Relaxed structures from a DFT study of these cases:
- an O vacancy with added 2 Cl near the interface of amorphous Al2O3 on amorphous InGaZnO4
- an O vacancy near the interface of amorphous Al2O3 on amorphous InGaZnO4

They can include metastable forms and reference structures, such as a clean host or a free molecule. Learned potentials proposed many of the starting structures, and made any amorphous part.

A periodic cell (Al52Cl2Ga20In20O157Zn20, charge +3, net moment 1 μB), relaxed in r2SCAN:
271
Lattice="11 0 0 0 11 0 0 0 25.6374" pbc="T T T"
Ga 8.283 3.71 0.099
O 7.596 9.45 0.22
O 0.306 9.889 0.233
In 2.61 3.948 0.488
Zn 6.895 0.154 0.746
Zn 3.557 0.522 0.699
O 5.743 7.16 0.673
In 9.436 9.082 1.04
Ga 5.713 5.274 1.073
In 3.623 7.503 1.082
O 5.833 3.206 1.158
O 9.014 5.186 1.158
In 0.03 6.136 1.234
O 1.438 7.71 1.157
O 3.866 5.365 1.353
O 3.048 2.186 1.643
Zn 0.095 2.865 1.606
O 9.141 2.974 1.612
O 3.362 9.806 1.623
O 0.309 0.956 1.702
Zn 1.487 9.628 1.831
O 0.952 4.446 2.198
O 5.797 0.268 2.39
O 8.757 10.621 2.42
O 9.623 7.505 2.519
Ga 5.804 2.109 2.561
O 6.407 5.519 2.864
Zn 8.433 5.824 3.005
Ga 10.343 0.261 3.085
O 4.308 7.671 3.089
Ga 2.842 2.001 3.439
Zn 8.875 2.861 3.549
O 0.37 9.697 3.462
In 4.263 9.851 3.524
O 1.003 6.676 3.678
O 7.189 2.081 3.775
O 4.594 2.671 3.872
Zn 4.921 4.694 3.903
Ga 1.292 4.835 3.993
Ga 10.708 7.954 3.968
In 7.361 10.9 4.109
O 2.91 0.352 4.197
O 9.415 4.546 4.222
Zn 2.843 7.079 4.203
In 6.048 7.3 4.263
O 1.623 2.969 4.362
O 10.085 1.446 4.463
O 6.025 9.359 4.489
O 3.16 5.158 4.564
O 7.948 6.848 4.969
Zn 1.577 10.159 4.991
O 2.908 8.784 5.083
O 8.762 10.036 5.44
Ga 5.669 2.4 5.481
O 6.133 4.217 5.487
Zn 0.131 2.867 5.639
O 10.652 8.098 5.772
O 6.563 0.885 5.895
O 0.801 4.863 5.904
In 8.392 4.962 5.944
O 5.016 6.763 6.043
In 2.739 4.019 6.379
In 9.755 0.507 6.479
O 4.12 2.33 6.581
In 8.661 8.213 6.566
Zn 0.289 6.5 6.745
O 0.797 10.722 6.668
In 3.814 8.202 6.882
Zn 2.721 0.891 7.005
O 9.685 2.616 6.978
O 1.474 2.469 7.149
Zn 5.66 5.244 7.131
O 4.116 10.337 7.202
O 9.4 6.269 7.381
O 1.719 7.633 7.586
In 6.32 10.718 7.555
O 7.433 4.367 7.69
O 6.994 8.723 7.717
Ga 0.77 9.242 7.798
O 3.975 4.505 8.011
O 8.364 0.362 8.089
In 8.044 2.494 8.445
Ga 4.369 2.659 8.545
O 10.07 9.04 8.546
O 6.035 1.826 8.597
In 0.171 3.033 8.731
O 5.868 5.996 8.877
Zn 8.483 5.48 8.982
O 4.14 8.26 8.987
O 3.31 1.107 9.066
Ga 3.841 10.176 9.084
O 1.922 9.744 9.236
O 10.879 1.068 9.368
In 6.24 7.978 9.542
O 9.347 3.783 9.598
Zn 2.202 7.661 9.609
O 5.657 10.265 9.708
O 1.615 3.949 9.867
In 9.324 10.886 9.925
Zn 1.574 0.489 9.982
Ga 4.523 5.326 9.979
O 8.273 7.056 10.141
Ga 9.922 7.91 10.061
O 4.435 3.455 10.323
O 0.428 6.956 10.309
Zn 6.167 1.085 10.393
O 8.063 1.483 10.524
O 3.142 6.372 10.736
Ga 2.76 3.044 11.081
O 5.679 6.521 11.249
O 9.719 9.356 11.261
In 1.093 5.364 11.481
O 1.982 1.442 11.552
In 9.1 2.876 11.668
O 3.055 9.211 11.754
Zn 7.565 6.39 11.986
Ga 4.2 7.554 11.954
O 10.893 3.693 12.127
O 5.65 0.961 12.153
Zn 4.521 10.411 12.315
O 2.593 4.209 12.446
O 8.205 4.642 12.446
O 5.56 8.809 12.43
O 10.03 1.178 12.784
Ga 0.861 1.348 13.008
Ga 9.686 8.947 13.078
O 8.129 7.885 13.21
Ga 2.022 9.17 13.272
Cl 5.545 3.888 13.419
O 0.429 8.212 13.386
O 3.403 7.083 13.518
O 0.598 5.612 13.623
Zn 3.615 5.117 13.675
Cl 3.701 1.034 13.774
Ga 6.174 1.404 13.874
Al 0.033 4.001 13.87
Ga 6.606 8.719 13.938
O 1.267 10.77 13.919
O 7.803 2.29 13.951
Al 7.937 4.128 14.108
O 0.997 2.614 14.329
O 6.537 10.52 14.436
O 9.469 9.958 14.563
Al 0.572 6.956 14.675
In 9.366 1.063 14.865
O 9.558 3.949 14.874
O 2.932 9.173 14.963
O 7.425 5.569 15.073
O 5.698 7.694 15.32
Al 3.607 7.528 15.353
O 4.101 5.735 15.535
O 10.145 7.282 15.62
Al 1.872 10.447 15.647
O 5.678 1.602 15.709
O 1.932 6.76 15.737
O 3.085 3.441 15.875
Al 5.815 5.789 15.911
Al 6.394 0.049 16.145
Al 1.395 2.558 16.109
Al 8.603 6.529 16.103
Al 9.756 9.047 16.067
Al 2.443 5.081 16.243
O 2.239 1.02 16.28
O 10.565 1.926 16.443
O 0.726 4.293 16.406
O 8.138 8.292 16.372
O 0.403 9.716 16.405
O 8.123 0.226 16.499
Al 4.635 2.828 16.495
Al 9.9 3.637 16.719
O 5.782 4.169 16.784
O 5.51 9.775 16.922
Al 6.492 8.251 17.015
O 8.95 5.184 17.229
O 8.136 2.848 17.263
O 3.912 7.723 17.324
O 6.685 6.437 17.414
Al 7.32 4.346 17.64
O 2.699 10.188 17.661
Al 8.039 1.248 17.931
Al 4.149 9.342 17.928
O 4.265 1.98 17.978
O 2.595 5.256 17.978
O 1.557 2.553 18.135
Al 0.949 9.611 18.109
Al 2.638 1.06 18.184
Al 2.745 6.926 18.417
O 6.514 0.586 18.613
O 10.332 3.52 18.574
Al 1.151 4.332 18.596
O 1.373 7.985 18.593
O 10.179 9.119 18.614
Al 10.948 1.834 18.812
O 6.781 8.522 18.783
O 0.891 0.212 18.905
O 0.125 5.773 18.921
O 9.39 0.909 18.962
Al 7.238 6.81 19.204
Al 9.476 5.054 19.281
Al 10.702 7.461 19.304
O 7.484 4.763 19.357
O 8.966 6.846 19.413
Al 5.118 1.526 19.482
O 4.577 9.367 19.686
Al 9.512 10.321 19.724
Al 6.412 9.986 19.835
O 3.393 0.847 19.911
O 3.492 6.794 20.009
O 1.881 4.272 20.349
O 5.988 2.84 20.431
O 5.98 6.417 20.399
O 0.497 1.905 20.565
O 8.017 10.195 20.558
Al 0.993 0.182 20.799
Al 6.169 4.651 20.79
Al 4.878 7.783 20.799
O 5.654 0.387 20.909
O 2.083 9.749 20.888
O 9.797 4.671 20.996
O 0.159 7.46 21.025
Al 3.764 10.443 21.002
Al 2.979 5.477 21.06
O 10.472 10.337 21.149
Al 1.36 3.039 21.508
O 6.221 8.812 21.522
O 4.402 4.572 21.648
Al 6.596 1.735 21.762
Al 1.707 8.165 21.808
Al 0.103 5.756 21.852
O 3.651 8.301 22.047
O 1.881 6.3 22.176
Al 7.648 9.586 22.168
O 8.259 2.289 22.262
O 7.205 4.822 22.305
Al 8.876 4.123 22.413
O 2.733 2.43 22.506
O 1.033 0.407 22.619
O 0.54 4.025 22.673
O 3.92 10.943 22.789
Al 4.168 3.36 22.917
Al 10.645 10.183 22.921
O 9.095 9.039 23.025
O 7.122 0.093 23.13
O 5.629 2.36 23.137
O 9.86 5.968 23.108
Al 2.506 0.849 23.346
O 0.786 8.796 23.311
O 5.064 6.457 23.603
Al 6.607 5.755 23.69
Al 4.179 7.922 23.659
Al 8.482 1.345 23.78
Al 9.326 7.44 23.799
Al 5.397 10.826 23.764
O 9.959 0.438 24.194
O 9.329 3.651 24.172
O 7.625 7.126 24.224
Al 0.103 3.958 24.339
O 5.4 9.125 24.276
O 4.081 3.463 24.684
O 2.867 8.036 24.793
O 2.165 0.538 25.004
Al 5.704 2.611 25.034
Al 1.08 8.355 25.037
O 6.695 4.603 25.085
O 7.536 1.934 25.197
Al 6.587 8.187 25.203
O 5.228 0.79 25.262
O 0.553 2.554 25.311
O 1.022 5.138 25.262
O 10.286 7.616 25.295
Al 0.427 0.726 25.462

A periodic cell (Al52Cl2Ga20In20O157Zn20, charge +4), relaxed in r2SCAN:
271
Lattice="11 0 0 0 11 0 0 0 25.6374" pbc="T T T"
O 7.595 9.473 0.241
Ga 8.306 3.736 0.293
O 0.3 9.906 0.258
In 2.605 3.928 0.508
Zn 6.991 0.246 0.706
Zn 3.597 0.494 0.69
O 5.722 7.161 0.667
Ga 5.715 5.274 1.087
O 9.009 5.282 1.119
In 3.601 7.485 1.086
In 9.432 9.082 1.054
O 5.89 3.217 1.184
In 10.983 6.133 1.183
O 1.417 7.706 1.164
O 3.864 5.356 1.37
O 3.147 2.167 1.645
O 9.113 2.672 1.609
Zn 0.016 2.872 1.632
O 3.373 9.788 1.633
O 0.45 0.962 1.76
Zn 1.494 9.631 1.841
O 0.956 4.438 2.171
O 5.848 0.264 2.384
O 8.792 10.631 2.434
O 9.631 7.535 2.537
Ga 5.774 2.1 2.568
O 6.414 5.52 2.885
Zn 8.466 5.804 2.956
Ga 10.374 0.295 3.074
O 4.341 7.658 3.096
Ga 2.848 1.97 3.419
Zn 8.833 2.841 3.494
O 0.382 9.708 3.47
In 4.304 9.845 3.515
O 1.008 6.671 3.696
O 7.132 2.11 3.84
O 4.584 2.681 3.897
Zn 4.951 4.685 3.92
Ga 1.308 4.83 3.955
Ga 10.726 7.971 3.964
Zn 2.843 7.075 4.149
In 7.384 10.891 4.098
O 2.96 0.347 4.236
O 9.403 4.501 4.216
In 6.074 7.281 4.292
O 1.654 2.961 4.356
O 10.088 1.444 4.484
O 6.049 9.343 4.502
O 3.182 5.168 4.554
O 7.981 6.831 4.973
Zn 1.597 10.149 4.964
O 2.916 8.759 5.059
Ga 5.716 2.38 5.459
O 8.775 10.026 5.454
Zn 0.089 2.891 5.592
O 6.152 4.208 5.556
O 10.706 8.113 5.783
O 6.581 0.855 5.903
O 0.81 4.829 5.863
In 8.376 4.935 5.934
O 5.096 6.738 6.126
In 2.748 3.942 6.283
In 9.769 0.51 6.478
In 8.704 8.188 6.54
O 4.144 2.294 6.588
Zn 0.319 6.463 6.69
O 0.829 10.71 6.655
In 3.805 8.159 6.846
Zn 2.713 0.839 6.933
O 9.663 2.639 6.983
O 1.474 2.45 7.122
Zn 5.7 5.231 7.238
O 4.133 10.281 7.163
O 9.45 6.234 7.348
In 6.341 10.667 7.523
O 1.736 7.578 7.57
O 7.024 8.671 7.68
Ga 0.774 9.192 7.733
O 7.445 4.438 7.766
O 3.936 4.476 7.974
O 8.363 0.359 8.08
Ga 4.34 2.542 8.531
In 8.042 2.509 8.457
O 10.088 9.028 8.521
O 6.041 1.813 8.625
In 0.188 3.026 8.693
O 3.283 1.012 9.02
Zn 8.636 5.47 8.992
O 4.131 8.204 8.965
Ga 3.842 10.123 9.035
O 5.778 5.875 9.15
O 1.916 9.676 9.216
O 10.896 1.054 9.311
In 6.257 7.957 9.458
O 9.404 3.771 9.624
Zn 2.195 7.633 9.588
O 5.668 10.215 9.644
Ga 4.175 5.168 9.757
Zn 1.566 0.429 9.934
O 1.565 3.991 9.908
In 9.338 10.891 9.896
Ga 9.962 7.934 10.047
O 8.347 7.034 10.119
O 4.274 3.36 10.291
O 0.452 6.958 10.327
Zn 6.219 1.004 10.38
O 8.097 1.506 10.49
O 3.165 6.349 10.757
Ga 2.646 3.015 11.135
O 9.743 9.377 11.245
O 5.861 6.928 11.285
O 1.888 1.399 11.523
In 0.956 5.347 11.533
In 9.104 2.858 11.697
O 3.081 9.235 11.772
Ga 4.165 7.57 11.928
Zn 7.697 6.454 11.984
O 5.811 0.773 12.141
O 10.89 3.638 12.254
O 8.236 4.67 12.438
Zn 4.483 10.452 12.357
O 2.508 4.213 12.499
O 5.525 8.822 12.527
O 9.963 1.118 12.783
Ga 0.788 1.288 12.995
Ga 9.698 9.024 13.071
Cl 5.555 3.994 13.207
O 8.152 7.94 13.225
Ga 2.018 9.162 13.284
O 0.417 8.231 13.374
O 3.389 7.071 13.491
O 0.452 5.647 13.605
Cl 3.7 1.143 13.716
Zn 3.639 5.112 13.652
Ga 6.145 1.327 13.875
O 7.728 2.299 13.913
O 1.276 10.75 13.919
Ga 6.638 8.732 14.012
Al 0.076 4.005 14.055
Al 7.905 4.127 14.091
O 0.977 2.509 14.326
O 6.512 10.507 14.533
O 9.462 9.998 14.574
Al 0.53 6.981 14.668
In 9.319 1.11 14.877
O 9.489 3.851 14.88
O 2.951 9.175 14.954
O 7.42 5.577 15.057
Al 3.597 7.522 15.345
O 5.682 7.676 15.335
O 4.087 5.723 15.504
O 10.128 7.313 15.643
O 5.655 1.614 15.707
O 1.917 6.762 15.688
Al 1.885 10.447 15.652
O 3.078 3.442 15.852
Al 5.806 5.799 15.894
Al 1.401 2.541 16.093
O 0.681 4.295 16.08
Al 8.582 6.555 16.103
Al 9.74 9.08 16.072
Al 2.398 5.075 16.19
Al 6.367 0.088 16.261
O 2.246 1.017 16.3
O 8.106 8.323 16.345
O 0.402 9.72 16.397
O 8.129 0.263 16.506
O 10.566 1.93 16.5
Al 4.624 2.841 16.492
Al 9.87 3.643 16.707
O 5.779 4.182 16.759
O 5.479 9.753 16.94
Al 6.476 8.249 17.022
O 8.967 5.212 17.219
O 8.14 2.886 17.274
O 3.875 7.69 17.317
O 6.704 6.427 17.404
Al 7.311 4.387 17.632
O 2.687 10.176 17.651
Al 8.043 1.286 17.939
O 2.489 5.248 17.93
Al 4.117 9.309 17.932
O 4.254 2.021 17.986
O 1.558 2.61 18.09
Al 0.939 9.626 18.1
Al 2.634 1.08 18.176
Al 2.7 6.908 18.413
O 6.489 0.611 18.518
O 10.368 3.572 18.542
O 1.348 7.994 18.598
O 10.168 9.15 18.62
Al 10.945 1.847 18.747
Al 1.174 4.318 18.742
O 6.77 8.504 18.783
O 0.895 0.241 18.871
O 9.384 0.949 18.975
O 0.15 5.785 19.014
Al 7.227 6.801 19.22
Al 9.468 5.074 19.276
Al 10.69 7.495 19.321
O 7.496 4.78 19.354
O 8.967 6.865 19.4
Al 5.126 1.552 19.478
O 4.547 9.342 19.681
Al 9.499 10.357 19.732
Al 6.387 9.95 19.844
O 3.359 0.883 19.899
O 3.468 6.761 19.992
O 1.921 4.25 20.406
O 5.957 6.397 20.393
O 0.51 1.942 20.511
O 6.02 2.819 20.464
O 7.995 10.217 20.54
Al 1.008 0.212 20.772
O 5.616 0.372 20.836
Al 6.171 4.631 20.823
Al 4.858 7.771 20.795
O 2.097 9.77 20.889
O 9.784 4.705 20.991
Al 3.781 10.494 20.975
Al 2.987 5.487 21.104
O 0.133 7.49 21.056
O 10.481 10.369 21.141
O 6.218 8.8 21.486
Al 1.359 3.007 21.552
O 4.407 4.584 21.676
Al 6.629 1.663 21.833
Al 1.707 8.209 21.832
Al 0.071 5.76 21.874
O 3.632 8.238 22.059
O 1.831 6.308 22.17
Al 7.62 9.624 22.171
O 8.292 2.337 22.268
O 7.206 4.855 22.326
Al 8.874 4.174 22.428
O 2.742 2.454 22.549
O 1.038 0.479 22.582
O 0.489 4.009 22.675
O 3.922 10.943 22.77
Al 10.636 10.249 22.926
O 7.01 0.11 23.024
Al 4.186 3.375 22.955
O 9.086 9.078 23.019
O 5.646 2.396 23.146
O 9.797 5.94 23.125
Al 2.518 0.848 23.346
O 0.794 8.864 23.312
O 5.043 6.43 23.638
Al 6.606 5.76 23.734
Al 4.173 7.91 23.68
Al 9.294 7.464 23.794
Al 5.388 10.824 23.775
Al 8.729 1.703 23.884
O 10.026 0.524 24.22
O 9.347 3.53 24.22
O 7.599 7.165 24.22
O 5.384 9.12 24.284
Al 0.13 3.935 24.364
O 4.104 3.481 24.718
O 2.848 8.035 24.795
O 2.19 0.504 24.999
Al 5.742 2.628 25.038
Al 1.067 8.383 25.043
O 6.727 4.606 25.114
O 7.538 1.948 25.201
O 1.031 5.152 25.236
Al 6.582 8.217 25.231
O 5.239 0.802 25.261
O 10.293 7.651 25.256
O 0.633 2.567 25.355
Al 0.483 0.734 25.517

A periodic cell (Al52Cl2Ga20In20O157Zn20), relaxed in r2SCAN:
271
Lattice="11 0 0 0 11 0 0 0 25.6374" pbc="T T T"
O 7.589 9.486 0.212
O 0.298 9.92 0.232
Ga 8.311 3.755 0.302
In 2.577 3.947 0.484
O 5.71 7.182 0.648
Zn 6.998 0.263 0.72
Zn 3.588 0.531 0.699
In 9.424 9.098 1.039
Ga 5.696 5.295 1.063
O 8.973 5.335 1.075
In 3.584 7.511 1.088
O 1.399 7.723 1.145
O 5.849 3.237 1.166
In 10.952 6.152 1.181
O 3.843 5.381 1.312
O 3.09 2.202 1.633
O 9.096 2.666 1.595
Zn 10.993 2.896 1.634
O 3.337 9.815 1.611
O 0.415 0.974 1.734
Zn 1.462 9.648 1.849
O 0.925 4.476 2.161
O 5.796 0.286 2.342
O 8.752 10.639 2.402
O 9.601 7.557 2.525
Ga 5.758 2.119 2.555
O 6.386 5.563 2.848
Zn 8.426 5.827 2.922
Ga 10.329 0.319 3.048
O 4.276 7.695 3.085
Ga 2.809 2.02 3.421
Zn 8.817 2.897 3.484
O 0.338 9.73 3.465
In 4.234 9.877 3.516
O 0.991 6.722 3.68
O 7.135 2.1 3.785
O 4.557 2.686 3.865
Zn 4.943 4.704 3.932
Ga 1.286 4.881 3.952
Ga 10.678 7.986 3.973
In 7.341 10.929 4.098
O 2.857 0.364 4.17
O 9.343 4.571 4.221
Zn 2.827 7.111 4.234
O 1.586 3.007 4.32
In 6.019 7.323 4.265
O 10.056 1.473 4.443
O 6.003 9.387 4.447
O 3.154 5.186 4.514
O 7.912 6.911 4.987
Zn 1.529 10.177 5.007
O 2.885 8.823 5.093
O 8.732 10.053 5.433
Ga 5.68 2.434 5.472
O 6.129 4.241 5.476
Zn 0.057 2.958 5.595
O 10.617 8.127 5.774
O 6.559 0.904 5.895
O 0.797 4.908 5.868
In 8.265 5.001 5.927
O 5.004 6.825 6.059
In 2.743 4.022 6.313
In 9.698 0.564 6.438
O 4.098 2.3 6.53
In 8.62 8.248 6.584
Zn 0.234 6.518 6.741
O 0.742 10.736 6.686
O 9.649 2.644 6.95
In 3.801 8.249 6.897
Zn 2.683 0.914 6.97
O 1.439 2.488 7.069
O 4.109 10.379 7.191
Zn 5.587 5.364 7.291
O 9.356 6.324 7.398
O 1.676 7.673 7.591
In 6.292 10.846 7.625
O 7.393 4.451 7.711
O 6.995 8.857 7.787
Ga 0.726 9.279 7.846
O 3.94 4.484 7.932
O 8.369 0.452 8.098
In 8.016 2.581 8.481
Ga 4.308 2.694 8.511
O 5.986 1.832 8.593
O 10.024 9.046 8.601
In 0.213 3.002 8.686
O 3.211 1.139 9.011
Zn 8.468 5.482 9.019
O 4.096 8.361 8.998
O 5.73 6.186 9.118
Ga 3.77 10.25 9.061
O 1.863 9.764 9.289
O 10.917 1.091 9.485
O 9.479 3.78 9.553
Zn 2.196 7.641 9.574
In 6.217 8.134 9.591
O 5.542 10.385 9.827
O 1.566 3.942 9.913
In 9.346 10.86 9.9
Zn 1.592 0.504 10.116
Ga 9.87 7.886 10.117
O 8.207 7.047 10.23
O 4.258 3.422 10.296
Ga 4.653 5.279 10.305
O 0.396 6.947 10.32
Zn 6.15 1.43 10.537
Cl 6.866 3.895 10.603
O 8.121 1.341 10.65
O 3.137 6.428 10.748
Ga 2.676 3.059 11.153
O 9.746 9.345 11.301
In 1.074 5.365 11.491
In 9.174 2.87 11.617
O 2.146 1.395 11.701
O 3.176 9.273 11.779
Zn 4.798 10.341 11.834
O 5.407 6.06 11.933
Ga 4.171 7.56 11.928
O 0.008 3.575 12.143
Zn 7.506 6.212 12.051
O 5.776 8.645 12.06
O 5.301 1.09 12.207
O 2.642 4.301 12.483
O 8.514 4.672 12.663
O 10.126 1.146 12.888
Ga 0.952 1.316 13.098
Ga 9.753 8.921 13.102
O 8.208 7.81 13.226
Ga 2.211 9.15 13.349
Zn 3.896 5.299 13.431
O 0.532 8.258 13.434
O 3.322 7.27 13.536
O 0.506 5.595 13.617
Cl 5.58 3.735 13.665
Ga 6.166 1.368 13.757
Ga 6.633 8.615 13.774
Al 0.035 3.952 13.875
O 7.812 2.19 13.99
O 1.526 10.794 13.969
Al 8.001 4.024 14.184
O 6.486 10.412 14.256
O 1.052 2.616 14.393
Al 0.634 6.943 14.649
O 9.52 9.91 14.613
In 9.415 1.032 14.899
O 9.607 3.796 14.956
O 7.484 5.499 15.111
O 3.09 9.215 15.081
O 5.771 7.666 15.245
O 4.153 5.735 15.441
Al 3.653 7.529 15.379
O 5.445 1.417 15.522
O 10.219 7.226 15.633
O 1.977 6.74 15.729
Al 1.979 10.454 15.705
O 3.115 3.425 15.902
Al 5.852 5.725 15.885
Al 6.333 10.951 15.954
Al 8.67 6.48 16.098
Al 9.85 8.972 16.087
Al 1.456 2.544 16.158
Al 2.505 5.064 16.204
O 2.307 1.02 16.342
O 8.011 0.241 16.409
Al 4.638 2.745 16.447
O 8.222 8.229 16.416
O 0.484 9.68 16.413
O 10.619 1.865 16.544
O 0.761 4.273 16.469
Al 9.933 3.582 16.764
O 5.802 4.09 16.756
O 5.553 9.723 16.881
Al 6.551 8.212 16.984
O 8.963 5.139 17.244
O 8.136 2.797 17.278
O 3.956 7.684 17.325
O 6.661 6.398 17.403
Al 7.325 4.3 17.642
O 2.751 10.162 17.702
Al 7.997 1.177 17.901
Al 4.204 9.309 17.919
O 4.335 1.944 17.977
O 2.643 5.245 17.955
Al 1 9.588 18.126
Al 2.678 1.054 18.197
O 1.599 2.55 18.167
Al 2.776 6.903 18.421
O 10.338 3.494 18.593
Al 1.172 4.331 18.558
O 1.405 7.96 18.607
O 10.212 9.095 18.608
O 6.524 0.532 18.659
Al 10.954 1.796 18.75
O 6.787 8.491 18.764
O 0.911 0.194 18.897
O 9.388 0.844 18.894
O 0.135 5.763 18.882
Al 7.235 6.777 19.194
Al 9.494 5.046 19.256
Al 10.719 7.436 19.311
O 7.481 4.737 19.352
O 8.966 6.829 19.386
Al 5.151 1.5 19.51
O 4.589 9.335 19.681
Al 9.521 10.293 19.719
Al 6.421 9.954 19.837
O 3.394 0.854 19.924
O 3.495 6.778 20.022
O 1.869 4.284 20.349
O 5.977 6.384 20.387
O 0.485 1.897 20.535
O 6.026 2.791 20.474
O 8.027 10.174 20.555
Al 1.004 0.184 20.786
Al 6.176 4.613 20.802
Al 4.889 7.759 20.81
O 5.624 0.341 20.909
O 2.091 9.746 20.882
O 9.802 4.709 20.981
O 0.145 7.458 21.035
Al 3.785 10.439 21.003
Al 2.971 5.472 21.078
O 10.479 10.348 21.146
Al 1.34 3.034 21.485
O 6.247 8.771 21.505
O 4.401 4.558 21.633
Al 6.632 1.653 21.84
Al 1.695 8.166 21.807
Al 0.104 5.771 21.851
O 3.656 8.304 22.046
O 1.88 6.293 22.201
Al 7.628 9.617 22.184
O 8.292 2.336 22.261
O 7.211 4.85 22.313
Al 8.89 4.188 22.409
O 2.72 2.452 22.502
O 1.039 0.431 22.599
O 0.497 4.002 22.663
O 3.908 10.951 22.793
Al 4.169 3.364 22.92
Al 10.639 10.227 22.927
O 9.09 9.073 23.037
O 7.029 0.108 23.05
O 5.637 2.396 23.139
O 9.822 5.93 23.127
Al 2.507 0.866 23.34
O 0.788 8.832 23.303
O 5.046 6.448 23.575
Al 6.597 5.763 23.709
Al 4.17 7.919 23.663
Al 9.303 7.45 23.788
Al 5.386 10.837 23.778
Al 8.72 1.713 23.883
O 10.017 0.534 24.214
O 9.337 3.538 24.206
O 7.598 7.162 24.203
Al 0.115 3.962 24.344
O 5.381 9.13 24.275
O 4.076 3.482 24.683
O 2.852 8.046 24.788
O 2.183 0.551 24.999
Al 5.73 2.649 25.026
Al 1.067 8.385 25.034
O 6.704 4.607 25.089
O 7.522 1.963 25.191
O 1.009 5.177 25.223
Al 6.58 8.221 25.213
O 5.226 0.822 25.254
O 0.615 2.595 25.343
O 10.283 7.663 25.253
Al 0.471 0.757 25.506
